Relaxed crystal structures

Zn16CrW7O32 (C2), relaxed in r2SCAN+U:
{"group": "C2", "cell": {"a": 14.666, "b": 10.735, "c": 9.528, "beta": 102.65}, "sites": [["Zn", "4c", 0.012, 0, 0.6294], ["Zn", "4c", 0.016, 0.5061, 0.1279], ["Zn", "4c", 0.0983, 0.7808, 0.2479], ["Zn", "4c", 0.1039, 0.2686, 0.7476], ["Zn", "4c", 0.1311, 0.2621, 0.0052], ["Zn", "4c", 0.1389, 0.7771, 0.502], ["Zn", "4c", 0.2168, 0.0138, 0.1196], ["Zn", "4c", 0.2311, 0.5079, 0.6253], ["Cr", "2a", 0, 0.988, 0], ["W", "2b", 0, 0.4945, 0.5], ["W", "4c", 0.127, 0.2866, 0.3783], ["W", "4c", 0.1265, 0.7895, 0.88], ["W", "4c", 0.2491, 0.4953, 0.2487], ["O", "4c", 0.0247, 0.439, 0.3239], ["O", "4c", 0.0247, 0.9317, 0.8238], ["O", "4c", 0.0309, 0.1818, 0.3242], ["O", "4c", 0.0344, 0.6779, 0.8253], ["O", "4c", 0.0924, 0.0968, 0.0566], ["O", "4c", 0.0952, 0.5991, 0.5586], ["O", "4c", 0.1017, 0.3429, 0.5554], ["O", "4c", 0.1072, 0.8421, 0.0576], ["O", "4c", 0.1484, 0.3399, 0.1996], ["O", "4c", 0.1508, 0.596, 0.1937], ["O", "4c", 0.1518, 0.8426, 0.6991], ["O", "4c", 0.1568, 0.1017, 0.6939], ["O", "4c", 0.2226, 0.1831, 0.4358], ["O", "4c", 0.2251, 0.4398, 0.4286], ["O", "4c", 0.2259, 0.6892, 0.9339], ["O", "4c", 0.2278, 0.944, 0.9278]]}

Zn15CoW8O32 (P1), relaxed in r2SCAN+U:
{"group": "P1", "cell": {"a": 9.207, "b": 9.184, "c": 9.497, "alpha": 80.44, "beta": 80.45, "gamma": 72.42}, "sites": [["Co", "1a", 0.851, 0.5834, 0.548], ["Zn", "1a", 0.9267, 0.1656, 0.1873], ["Zn", "1a", 0.2902, 0.0543, 0.3133], ["Zn", "1a", 0.4652, 0.7003, 0.4374], ["Zn", "1a", 0.0757, 0.8344, 0.8116], ["Zn", "1a", 0.196, 0.4089, 0.4354], ["Zn", "1a", 0.5421, 0.294, 0.5647], ["Zn", "1a", 0.7113, 0.9349, 0.6884], ["Zn", "1a", 0.3238, 0.0877, 0.0623], ["Zn", "1a", 0.4267, 0.6633, 0.688], ["Zn", "1a", 0.7831, 0.5833, 0.8042], ["Zn", "1a", 0.9567, 0.2101, 0.9358], ["Zn", "1a", 0.5729, 0.335, 0.3126], ["Zn", "1a", 0.6721, 0.9199, 0.9392], ["Zn", "1a", 0.038, 0.8012, 0.0622], ["Zn", "1a", 0.2074, 0.4507, 0.1855], ["W", "1a", 0.0434, 0.8372, 0.4353], ["W", "1a", 0.7101, 0.9154, 0.312], ["W", "1a", 0.2899, 0.0837, 0.6884], ["W", "1a", 0.9578, 0.1646, 0.5652], ["W", "1a", 0.5418, 0.3348, 0.9366], ["W", "1a", 0.2101, 0.4158, 0.8125], ["W", "1a", 0.789, 0.5847, 0.1864], ["W", "1a", 0.4584, 0.6648, 0.0633], ["O", "1a", 0.9856, 0.0861, 0.3856], ["O", "1a", 0.7612, 0.6658, 0.3635], ["O", "1a", 0.7908, 0.8839, 0.4903], ["O", "1a", 0.9624, 0.8615, 0.2589], ["O", "1a", 0.7031, 0.1121, 0.2561], ["O", "1a", 0.0546, 0.638, 0.4928], ["O", "1a", 0.5134, 0.9259, 0.3695], ["O", "1a", 0.2391, 0.8281, 0.3786], ["O", "1a", 0.2373, 0.3346, 0.6346], ["O", "1a", 0.0151, 0.9128, 0.6149], ["O", "1a", 0.0381, 0.1378, 0.7418], ["O", "1a", 0.2101, 0.1123, 0.5102], ["O", "1a", 0.9443, 0.3628, 0.5111], ["O", "1a", 0.2974, 0.887, 0.7454], ["O", "1a", 0.7627, 0.1692, 0.6213], ["O", "1a", 0.487, 0.0723, 0.6312], ["O", "1a", 0.4854, 0.5855, 0.8851], ["O", "1a", 0.2641, 0.1638, 0.8653], ["O", "1a", 0.2874, 0.3896, 0.9904], ["O", "1a", 0.4616, 0.3606, 0.7594], ["O", "1a", 0.2028, 0.6122, 0.7536], ["O", "1a", 0.5464, 0.138, 0.9956], ["O", "1a", 0.0137, 0.4257, 0.8678], ["O", "1a", 0.7369, 0.3217, 0.8785], ["O", "1a", 0.7362, 0.8375, 0.1338], ["O", "1a", 0.5154, 0.4137, 0.115], ["O", "1a", 0.538, 0.6391, 0.2407], ["O", "1a", 0.7098, 0.6111, 0.0101], ["O", "1a", 0.4494, 0.8617, 0.0059], ["O", "1a", 0.7972, 0.3887, 0.2466], ["O", "1a", 0.2622, 0.6728, 0.1207], ["O", "1a", 0.9862, 0.5753, 0.1311]]}

Zn16NbW7O32 (C2), relaxed in r2SCAN+U:
{"group": "C2", "cell": {"a": 14.792, "b": 10.853, "c": 9.507, "beta": 102.36}, "sites": [["Zn", "4c", 0.0184, 0, 0.1265], ["Zn", "4c", 0.0176, 0.4978, 0.6262], ["Zn", "4c", 0.1078, 0.2627, 0.2486], ["Zn", "4c", 0.1098, 0.7619, 0.7484], ["Zn", "4c", 0.1444, 0.2603, 0.5017], ["Zn", "4c", 0.1448, 0.7563, 0.0025], ["Zn", "4c", 0.2284, 0.5026, 0.1214], ["Zn", "4c", 0.2325, 0.9968, 0.6239], ["Nb", "2a", 0, 0.4865, 0], ["W", "2b", 0, 0.9827, 0.5], ["W", "4c", 0.1227, 0.2781, 0.8735], ["W", "4c", 0.124, 0.7766, 0.3731], ["W", "4c", 0.2499, 0.9825, 0.25], ["O", "4c", 0.0246, 0.9295, 0.3219], ["O", "4c", 0.0263, 0.4255, 0.8178], ["O", "4c", 0.0286, 0.675, 0.3159], ["O", "4c", 0.0295, 0.1727, 0.8155], ["O", "4c", 0.095, 0.0854, 0.5569], ["O", "4c", 0.0992, 0.8301, 0.5516], ["O", "4c", 0.0999, 0.5894, 0.0582], ["O", "4c", 0.1021, 0.3274, 0.053], ["O", "4c", 0.1491, 0.8311, 0.1965], ["O", "4c", 0.1524, 0.3305, 0.6961], ["O", "4c", 0.1546, 0.0849, 0.1932], ["O", "4c", 0.1565, 0.5871, 0.6921], ["O", "4c", 0.2185, 0.1747, 0.9289], ["O", "4c", 0.2182, 0.6725, 0.4298], ["O", "4c", 0.2236, 0.9287, 0.4278], ["O", "4c", 0.2253, 0.43, 0.927]]}

Zn15NiW8O32 (P1), relaxed in r2SCAN+U:
{"group": "P1", "cell": {"a": 9.183, "b": 9.149, "c": 9.518, "alpha": 80.39, "beta": 80.25, "gamma": 72.44}, "sites": [["Ni", "1a", 0.8301, 0.5952, 0.5537], ["Zn", "1a", 0.9292, 0.1627, 0.1883], ["Zn", "1a", 0.288, 0.0551, 0.313], ["Zn", "1a", 0.4661, 0.6985, 0.4366], ["Zn", "1a", 0.0765, 0.835, 0.8118], ["Zn", "1a", 0.1758, 0.4146, 0.4389], ["Zn", "1a", 0.5396, 0.3004, 0.5629], ["Zn", "1a", 0.7098, 0.943, 0.6875], ["Zn", "1a", 0.3223, 0.0861, 0.0619], ["Zn", "1a", 0.4348, 0.6643, 0.6883], ["Zn", "1a", 0.7961, 0.5626, 0.8073], ["Zn", "1a", 0.9595, 0.2023, 0.9374], ["Zn", "1a", 0.5761, 0.3367, 0.3119], ["Zn", "1a", 0.6736, 0.9178, 0.9375], ["Zn", "1a", 0.0401, 0.8037, 0.0626], ["Zn", "1a", 0.2088, 0.4492, 0.1874], ["W", "1a", 0.0402, 0.8354, 0.439], ["W", "1a", 0.7097, 0.9145, 0.3106], ["W", "1a", 0.2899, 0.0854, 0.6864], ["W", "1a", 0.9562, 0.168, 0.5653], ["W", "1a", 0.5416, 0.3346, 0.9374], ["W", "1a", 0.2113, 0.4161, 0.8125], ["W", "1a", 0.7924, 0.584, 0.183], ["W", "1a", 0.4594, 0.6649, 0.0633], ["O", "1a", 0.9844, 0.0863, 0.3875], ["O", "1a", 0.7654, 0.6653, 0.3581], ["O", "1a", 0.7859, 0.8813, 0.4917], ["O", "1a", 0.9625, 0.8621, 0.2609], ["O", "1a", 0.7029, 0.1121, 0.257], ["O", "1a", 0.0429, 0.6377, 0.498], ["O", "1a", 0.512, 0.9243, 0.367], ["O", "1a", 0.238, 0.8213, 0.3847], ["O", "1a", 0.2368, 0.3365, 0.6344], ["O", "1a", 0.0108, 0.9137, 0.6168], ["O", "1a", 0.0375, 0.1389, 0.7411], ["O", "1a", 0.208, 0.1146, 0.5093], ["O", "1a", 0.9407, 0.3682, 0.514], ["O", "1a", 0.2991, 0.8871, 0.742], ["O", "1a", 0.7606, 0.1717, 0.6217], ["O", "1a", 0.4868, 0.0752, 0.6274], ["O", "1a", 0.4846, 0.5854, 0.8861], ["O", "1a", 0.2649, 0.1626, 0.8642], ["O", "1a", 0.2883, 0.3891, 0.9906], ["O", "1a", 0.4621, 0.3602, 0.76], ["O", "1a", 0.2032, 0.6131, 0.7532], ["O", "1a", 0.5468, 0.1374, 0.9964], ["O", "1a", 0.0145, 0.424, 0.8705], ["O", "1a", 0.7381, 0.3232, 0.8798], ["O", "1a", 0.7379, 0.8387, 0.1315], ["O", "1a", 0.5148, 0.4132, 0.1156], ["O", "1a", 0.5398, 0.6384, 0.2398], ["O", "1a", 0.7111, 0.6115, 0.0079], ["O", "1a", 0.45, 0.8626, 0.0053], ["O", "1a", 0.801, 0.3869, 0.2435], ["O", "1a", 0.2626, 0.6739, 0.1221], ["O", "1a", 0.9893, 0.5762, 0.1261]]}

Zn16W7MoO32 (C2), relaxed in r2SCAN+U:
{"group": "C2", "cell": {"a": 14.812, "b": 10.897, "c": 9.475, "beta": 101.93}, "sites": [["Zn", "4c", 0.017, 0, 0.1261], ["Zn", "4c", 0.0177, 0.501, 0.6257], ["Zn", "4c", 0.1068, 0.2606, 0.2492], ["Zn", "4c", 0.107, 0.7621, 0.7497], ["Zn", "4c", 0.1414, 0.7627, 0.0012], ["Zn", "4c", 0.1438, 0.2633, 0.5007], ["Zn", "4c", 0.2324, 0.0006, 0.6243], ["Zn", "4c", 0.2325, 0.5019, 0.1243], ["W", "2a", 0, 0.4841, 0], ["W", "4c", 0.1252, 0.2784, 0.8754], ["W", "4c", 0.1248, 0.7787, 0.3766], ["W", "4c", 0.2497, 0.9842, 0.2495], ["Mo", "2b", 0, 0.9867, 0.5], ["O", "4c", 0.0264, 0.4311, 0.8221], ["O", "4c", 0.0265, 0.9309, 0.3234], ["O", "4c", 0.0311, 0.1759, 0.8175], ["O", "4c", 0.0308, 0.676, 0.3187], ["O", "4c", 0.094, 0.087, 0.5569], ["O", "4c", 0.0941, 0.5864, 0.0578], ["O", "4c", 0.0986, 0.3313, 0.0532], ["O", "4c", 0.1009, 0.831, 0.5546], ["O", "4c", 0.1515, 0.3314, 0.6974], ["O", "4c", 0.151, 0.8322, 0.1975], ["O", "4c", 0.1556, 0.0868, 0.1924], ["O", "4c", 0.1559, 0.5863, 0.6936], ["O", "4c", 0.2194, 0.1761, 0.9329], ["O", "4c", 0.2195, 0.6765, 0.432], ["O", "4c", 0.2239, 0.4309, 0.9286], ["O", "4c", 0.2244, 0.9316, 0.4282]]}

Zn16TiW7O32 (C2), relaxed in r2SCAN+U:
{"group": "C2", "cell": {"a": 14.708, "b": 10.702, "c": 9.565, "beta": 102.76}, "sites": [["Zn", "4c", 0.0136, 0, 0.627], ["Zn", "4c", 0.0172, 0.5045, 0.1286], ["Zn", "4c", 0.1037, 0.7776, 0.2484], ["Zn", "4c", 0.1076, 0.2726, 0.7473], ["Zn", "4c", 0.1394, 0.2632, 0.0058], ["Zn", "4c", 0.1418, 0.7753, 0.5018], ["Zn", "4c", 0.2226, 0.013, 0.1193], ["Zn", "4c", 0.2317, 0.5035, 0.6246], ["Ti", "2a", 0, 0.9935, 0], ["W", "2b", 0, 0.4937, 0.5], ["W", "4c", 0.123, 0.7891, 0.8766], ["W", "4c", 0.1247, 0.2848, 0.3748], ["W", "4c", 0.2491, 0.4934, 0.2488], ["O", "4c", 0.0234, 0.4384, 0.3236], ["O", "4c", 0.0258, 0.9313, 0.8189], ["O", "4c", 0.0274, 0.1828, 0.318], ["O", "4c", 0.0325, 0.6758, 0.8214], ["O", "4c", 0.0956, 0.5978, 0.5577], ["O", "4c", 0.0978, 0.0978, 0.0559], ["O", "4c", 0.1008, 0.3406, 0.5523], ["O", "4c", 0.1052, 0.8372, 0.0549], ["O", "4c", 0.1468, 0.3399, 0.1981], ["O", "4c", 0.1502, 0.5934, 0.1913], ["O", "4c", 0.1534, 0.8413, 0.6979], ["O", "4c", 0.159, 0.1029, 0.6955], ["O", "4c", 0.219, 0.1788, 0.4306], ["O", "4c", 0.2227, 0.687, 0.9309], ["O", "4c", 0.2239, 0.4383, 0.4273], ["O", "4c", 0.2278, 0.9414, 0.9272]]}

Zn16VW7O32 (C2), relaxed in r2SCAN+U:
{"group": "C2", "cell": {"a": 14.686, "b": 10.794, "c": 9.5, "beta": 102.39}, "sites": [["Zn", "4c", 0.0136, 0, 0.6304], ["Zn", "4c", 0.0172, 0.5072, 0.1265], ["Zn", "4c", 0.1017, 0.774, 0.2489], ["Zn", "4c", 0.105, 0.2673, 0.7496], ["Zn", "4c", 0.1384, 0.7744, 0.503], ["Zn", "4c", 0.1387, 0.2646, 0.0032], ["Zn", "4c", 0.2233, 0.0088, 0.1225], ["Zn", "4c", 0.2321, 0.5087, 0.6248], ["V", "2a", 0, 0.9951, 0], ["W", "2b", 0, 0.492, 0.5], ["W", "4c", 0.1249, 0.7882, 0.8799], ["W", "4c", 0.1269, 0.2853, 0.3782], ["W", "4c", 0.2492, 0.9931, 0.7491], ["O", "4c", 0.0257, 0.4375, 0.3231], ["O", "4c", 0.0258, 0.9361, 0.8281], ["O", "4c", 0.0312, 0.681, 0.8209], ["O", "4c", 0.0325, 0.1793, 0.3243], ["O", "4c", 0.0913, 0.0922, 0.0562], ["O", "4c", 0.0948, 0.5965, 0.5579], ["O", "4c", 0.1006, 0.3406, 0.5552], ["O", "4c", 0.1064, 0.8376, 0.0583], ["O", "4c", 0.15, 0.3379, 0.1992], ["O", "4c", 0.1497, 0.8424, 0.6983], ["O", "4c", 0.1542, 0.0966, 0.69], ["O", "4c", 0.1542, 0.5957, 0.1968], ["O", "4c", 0.2232, 0.1839, 0.4369], ["O", "4c", 0.2226, 0.6856, 0.93], ["O", "4c", 0.2255, 0.4381, 0.4295], ["O", "4c", 0.2261, 0.9418, 0.9277]]}

Zn16TiW7O32 (P1), no spin, relaxed in r2SCAN+U:
{"group": "P1", "cell": {"a": 9.252, "b": 9.216, "c": 9.491, "alpha": 80.17, "beta": 80.02, "gamma": 71.81}, "sites": [["Zn", "1a", 0.1, 0.07, 0.01], ["Zn", "1a", -0.0434, 0.1109, 0.663], ["Zn", "1a", 0.0673, 0.658, 0.8462], ["Zn", "1a", 0.1021, 0.6994, 0.5962], ["Zn", "1a", 0.1898, 0.2532, 0.2231], ["Zn", "1a", 0.2366, 0.3113, 0.9687], ["Zn", "1a", 0.3262, 0.8621, 0.1124], ["Zn", "1a", 0.349, 0.9344, 0.843], ["Zn", "1a", 0.4404, 0.5154, 0.472], ["Zn", "1a", 0.5291, 0.5156, 0.2265], ["Zn", "1a", 0.5639, 0.1541, 0.3509], ["Zn", "1a", 0.5808, 0.1783, 0.098], ["Zn", "1a", 0.6805, 0.7764, 0.7255], ["Zn", "1a", 0.7273, 0.7866, 0.4736], ["Zn", "1a", 0.7504, 0.4071, 0.5897], ["Zn", "1a", 0.8517, 0.43, 0.3462], ["Ti", "1a", 0.5512, 0.1718, 0.7343], ["W", "1a", -0.0226, 0.0074, 0.3475], ["W", "1a", 0.0576, 0.6808, 0.2213], ["W", "1a", 0.2446, 0.2678, 0.594], ["W", "1a", 0.316, 0.9352, 0.4685], ["W", "1a", 0.486, 0.5033, 0.8554], ["W", "1a", 0.7343, 0.7657, 0.0903], ["W", "1a", 0.8296, 0.4308, 0.9596], ["O", "1a", -0.0202, 0.7122, 0.0438], ["O", "1a", 0.0064, 0.9366, 0.1692], ["O", "1a", 0.0174, 0.4509, 0.9015], ["O", "1a", 0.0324, 0.7613, 0.3991], ["O", "1a", 0.0507, 0.2642, 0.6648], ["O", "1a", 0.0625, 0.9763, 0.5241], ["O", "1a", 0.0687, 0.4833, 0.2775], ["O", "1a", 0.2229, 0.4669, 0.536], ["O", "1a", 0.2343, 0.9606, 0.2903], ["O", "1a", 0.2524, 0.1826, 0.4187], ["O", "1a", 0.2527, 0.6737, 0.1623], ["O", "1a", 0.2869, 0.5207, 0.9141], ["O", "1a", 0.2873, 1.0053, 0.6481], ["O", "1a", 0.3074, 0.2426, 0.7761], ["O", "1a", 0.3245, 0.7367, 0.5213], ["O", "1a", 0.4689, 0.7066, 0.8162], ["O", "1a", 0.4745, 0.2057, 0.545], ["O", "1a", 0.5111, 0.4508, 0.6689], ["O", "1a", 0.5108, 0.9241, 0.4075], ["O", "1a", 0.5257, 0.2663, 0.9082], ["O", "1a", 0.5384, 0.7597, 0.1488], ["O", "1a", 0.552, 0.9771, 0.7958], ["O", "1a", 0.5833, 0.4681, 0.0269], ["O", "1a", 0.7066, 0.9618, 0.04], ["O", "1a", 0.739, 0.4569, 0.792], ["O", "1a", 0.7633, 0.6863, 0.9148], ["O", "1a", 0.7473, 0.1768, 0.6745], ["O", "1a", 0.7818, 0.023, 0.4068], ["O", "1a", 0.7942, 0.5, 0.1448], ["O", "1a", 0.8097, 0.736, 0.2726], ["O", "1a", 0.896, 0.2246, -0.0044], ["O", "1a", 0.9732, 0.2049, 0.2926]]}

Zn16VW7O32 (C2), relaxed in r2SCANh:
{"group": "C2", "cell": {"a": 14.627, "b": 10.742, "c": 9.517, "beta": 102.3}, "sites": [["Zn", "4c", 0.0138, 0, 0.632], ["Zn", "4c", 0.0168, 0.5072, 0.1264], ["Zn", "4c", 0.101, 0.7784, 0.2479], ["Zn", "4c", 0.1056, 0.271, 0.7496], ["Zn", "4c", 0.138, 0.7783, 0.5035], ["Zn", "4c", 0.1386, 0.2681, 0.0032], ["Zn", "4c", 0.2232, 0.0078, 0.1221], ["Zn", "4c", 0.2322, 0.5087, 0.6245], ["V", "2a", 0, 0.9975, 0], ["W", "2b", 0, 0.494, 0.5], ["W", "4c", 0.1251, 0.7892, 0.8795], ["W", "4c", 0.1272, 0.2867, 0.3784], ["W", "4c", 0.249, 0.9954, 0.7485], ["O", "4c", 0.0252, 0.4391, 0.3239], ["O", "4c", 0.0248, 0.9375, 0.8293], ["O", "4c", 0.0311, 0.6829, 0.8206], ["O", "4c", 0.0334, 0.1799, 0.3261], ["O", "4c", 0.091, 0.0939, 0.0556], ["O", "4c", 0.0945, 0.5987, 0.5568], ["O", "4c", 0.1012, 0.3425, 0.5545], ["O", "4c", 0.1076, 0.8389, 0.0572], ["O", "4c", 0.1486, 0.8443, 0.6987], ["O", "4c", 0.1497, 0.3397, 0.2003], ["O", "4c", 0.1533, 0.0977, 0.6892], ["O", "4c", 0.1553, 0.5989, 0.1994], ["O", "4c", 0.2223, 0.6863, 0.9282], ["O", "4c", 0.2238, 0.186, 0.437], ["O", "4c", 0.2264, 0.4396, 0.4291], ["O", "4c", 0.2265, 0.9438, 0.9262]]}
